Trigonal VPt2Al4 from first principles

VPt2Al4 was built from CrPt2Al4 (R-3m; itself a constructed crystal) by replacing Cr by V.

Structure relaxed by r2SCAN in our DFT code. Relaxed separately: the hybrid HSE06 (our DFT code) and PBEsol (our DFT code).

Computing times, on virtual CPUs of a shared AMD EPYC server
Method | k-points | One run
r2SCAN (our DFT code) | 9×9×9 | 2.5 min on 2 CPUs
PBEsol (our DFT code) | 9×9×9 | 73 s on 2 CPUs
mBEEF (VASP) | 9×9×9 | not given
r2SCAN (our DFT code, second run) | 9×9×9 | 1.8 min on 2 CPUs
HSE06 (our DFT code) | 9×9×9 | 2.3 min on 16 CPUs
PBEsol+DMFT (w2dynamics) | 10×10×10 | not given
One run is the wall time to compute the 14-atom cell from scratch, at fixed geometry with those k-points, plus any analysis of its bands, orbitals and charges, which differs between methods. DMFT's k-points and times are for primitive cells, which can have fewer atoms, and one run covers its bands and all the iterations of its loop.

r2SCAN tends to overstate a metal's moments. HSE06 tends to make a metal's bands too wide and its moments too large, so a GGA is often nearer to measurement. The density of states is a broadened average over interpolated bands, and can be 20% or more from the value at the Fermi level itself. Bulk VPt2Al4 was computed with one antiparallel order, which can lower its symmetry. At its relaxed geometry under PBEsol, the parallel order ends about 25 meV per magnetic atom lower, so the moment, gap and stability given are not the ground state's.

The crystal is trigonal (R-3m). Its 14-atom cell in extended XYZ format, in Å:
14
Lattice="4.2705 0 0 -2.1352 -3.6983 0 -2.1352 1.2328 -13.7024" pbc="T T T"
Al 2.135 -1.233 -4.178
Al 0 0 -2.673
Al 0 -2.466 -5.793
Al 0 -2.466 -1.058
Al 0 -2.466 -11.03
Al -2.135 -1.233 -9.524
Al 0 0 -12.644
Al 0 0 -7.91
V 0 0 0
V -2.135 -1.233 -6.851
Pt 2.135 -1.233 -1.651
Pt 0 0 -5.2
Pt 0 -2.466 -8.502
Pt -2.135 -1.233 -12.052

Formation energy (eV/atom): r2SCAN gives −0.922, HSE06 gives −1.045, PBEsol gives −0.779
Volume per atom (Å³): r2SCAN gives 15.46, HSE06 gives 15.47, PBEsol gives 15.30
Bulk modulus (GPa): r2SCAN gives 159, PBEsol gives 158
Density of states within 0.4 eV of E_F (states/eV per atom): r2SCAN gives 0.39, HSE06 gives 0.30, PBEsol gives 0.50
Shear modulus (GPa): r2SCAN gives 86, PBEsol gives 80

It has no band gap in r2SCAN. It has none in HSE06 either. Dynamical mean-field theory (PBEsol+DMFT in w2dynamics; U = 4.9 eV and J = 0.64 eV on V d) describes the paramagnet at 600 K. Such results depend on U and J. The paramagnet is a bad metal, in which d electrons of V scatter too strongly to form quasiparticles, so it has no mass enhancement. It has unscreened d moments of up to 2.5 μB.

At 0 K, PBEsol finds no imaginary vibration at the zone centre.